Relaxed structures: Pnma SrCaSn(100) on P63mc AlN(10-10)

1 cell of SrCaSn(100) on 3 of AlN(10-10), with [010] along [0001]; the film is strained by −3.1% and −3.3% in the plane and +2.5% along its normal. The learned potential PET-MAD placed the film on the substrate, for up to three pairs of terminations. DFT then relaxed up to 6 Å on each side of the interface, with the rest of the substrate held and the rest of the film rigid, and the same atoms of each slab alone.

The interface (42 Al, 12 Ca, 42 N, 12 Sn and 12 Sr atoms), relaxed in r2SCAN+rVV10:
120
Lattice="0 4.9718 0 -9.3047 0 0 0 0 57.6" pbc="T T F"
N -6.205 3.088 6.942
N -3.103 3.088 6.942
N -0.002 3.088 6.942
Al -6.206 4.838 7.139
Al -3.104 4.838 7.139
Al -0.003 4.838 7.139
Al -7.755 2.504 7.708
Al -4.653 2.504 7.708
Al -1.552 2.504 7.708
N -7.756 0.605 7.771
N -4.655 0.605 7.771
N -1.553 0.605 7.771
N -7.755 3.065 9.582
N -4.654 3.065 9.582
N -1.552 3.065 9.582
Al -7.755 4.949 9.618
Al -4.654 4.949 9.618
Al -1.552 4.949 9.618
N -6.205 0.586 10.468
N -3.103 0.586 10.468
N -0.002 0.586 10.468
Al -6.204 2.49 10.464
Al -3.103 2.49 10.464
Al -0.001 2.49 10.464
N -6.203 3.066 12.263
N -3.102 3.066 12.263
N 0 3.066 12.263
Al -6.203 4.963 12.263
Al -3.102 4.963 12.263
Al 0 4.963 12.263
N -7.754 0.58 13.158
N -4.652 0.58 13.158
N -1.551 0.58 13.158
Al -7.754 2.478 13.158
Al -4.652 2.478 13.158
Al -1.551 2.478 13.158
N -7.754 3.066 14.949
N -4.652 3.066 14.949
N -1.551 3.066 14.949
Al -7.754 4.963 14.949
Al -4.652 4.963 14.949
Al -1.551 4.963 14.949
N -6.203 0.58 15.844
N -3.102 0.58 15.844
N 0 0.58 15.844
Al -6.203 2.478 15.844
Al -3.102 2.478 15.844
Al 0 2.478 15.844
N -6.203 3.066 17.635
N -3.102 3.066 17.635
N 0 3.066 17.635
Al -6.203 4.963 17.635
Al -3.102 4.963 17.635
Al 0 4.963 17.635
N -7.754 0.58 18.53
N -4.652 0.58 18.53
N -1.551 0.58 18.53
Al -7.754 2.478 18.53
Al -4.652 2.478 18.53
Al -1.551 2.478 18.53
Al -1.562 0 20.331
N -7.753 3.073 20.32
N -4.658 3.065 20.331
N -1.548 3.067 20.337
Al -7.746 4.967 20.308
Al -4.651 4.968 20.334
N -9.295 0.589 21.168
N -6.207 0.582 21.203
N -3.109 0.576 21.243
Al -9.287 2.477 21.22
Al -6.22 2.472 21.217
Al -3.105 2.469 21.203
Al -9.265 0.018 22.952
Al -6.245 0.007 23.014
N -9.275 3.089 23.045
N -6.219 3.078 23.028
N -3.114 3.08 23.04
Al -3.102 0.013 23.11
Al -4.675 2.385 23.742
Al -1.541 2.398 23.736
N -1.501 0.603 23.823
N -7.764 0.577 23.886
N -4.696 0.586 23.902
Al -7.73 2.43 24.027
Sr -0.147 0.132 25.923
Ca -5.622 0.185 26.07
Sn -7.514 2.662 26.981
Sn -2.958 0.055 27.74
Ca -1.265 2.572 28.337
Sr -4.881 2.586 29.215
Sr -8.124 0.101 29.759
Ca -2.498 0.08 30.835
Sn -0.758 2.571 31.55
Sn -5.407 0.084 31.851
Ca -7.12 2.578 32.598
Sr -3.473 2.575 33.665
Sr -0.134 0.095 34.052
Ca -5.789 0.091 35.116
Sn -7.498 2.582 35.861
Sn -2.848 0.101 36.172
Ca -1.135 2.58 36.912
Sr -4.785 2.581 37.977
Sr -8.126 0.088 38.364
Ca -2.466 0.094 39.433
Sn -0.758 2.571 40.179
Sn -5.407 0.084 40.48
Ca -7.12 2.578 41.227
Sr -3.473 2.575 42.294
Sr -0.134 0.095 42.681
Ca -5.789 0.091 43.745
Sn -7.498 2.582 44.489
Sn -2.848 0.101 44.801
Ca -1.123 2.585 45.513
Sr -4.775 2.584 46.619
Sr -8.085 0.099 47.065
Ca -2.381 0.1 48.022
Sn -0.704 2.583 48.662
Sn -5.347 0.101 49.343
Ca -7.295 2.587 50.056
Sr -3.393 2.587 50.622

The strained slab of Pnma SrCaSn(100) alone (12 Ca, 12 Sn and 12 Sr atoms), relaxed in r2SCAN+rVV10:
36
Lattice="0 4.9718 0 -9.3047 0 0 0 0 38.4" pbc="T T F"
Sr -0.255 0.221 6.779
Ca -5.705 0.22 7.344
Sn -7.638 2.706 8.057
Sn -2.968 0.222 8.694
Ca -1.304 2.708 9.35
Sr -4.918 2.707 10.304
Sr -8.218 0.223 10.776
Ca -2.571 0.222 11.845
Sn -0.842 2.708 12.579
Sn -5.492 0.221 12.88
Ca -7.205 2.714 13.627
Sr -3.557 2.712 14.694
Sr -0.218 0.232 15.081
Ca -5.874 0.228 16.146
Sn -7.583 2.719 16.89
Sn -2.932 0.237 17.201
Ca -1.22 2.717 17.941
Sr -4.869 2.718 19.006
Sr -8.21 0.225 19.394
Ca -2.55 0.231 20.462
Sn -0.842 2.708 21.208
Sn -5.492 0.221 21.509
Ca -7.205 2.714 22.256
Sr -3.557 2.712 23.323
Sr -0.218 0.232 23.71
Ca -5.874 0.228 24.775
Sn -7.583 2.719 25.519
Sn -2.932 0.237 25.83
Ca -1.208 2.721 26.543
Sr -4.859 2.721 27.648
Sr -8.169 0.235 28.094
Ca -2.465 0.236 29.051
Sn -0.789 2.72 29.692
Sn -5.431 0.237 30.372
Ca -7.379 2.723 31.085
Sr -3.477 2.724 31.652
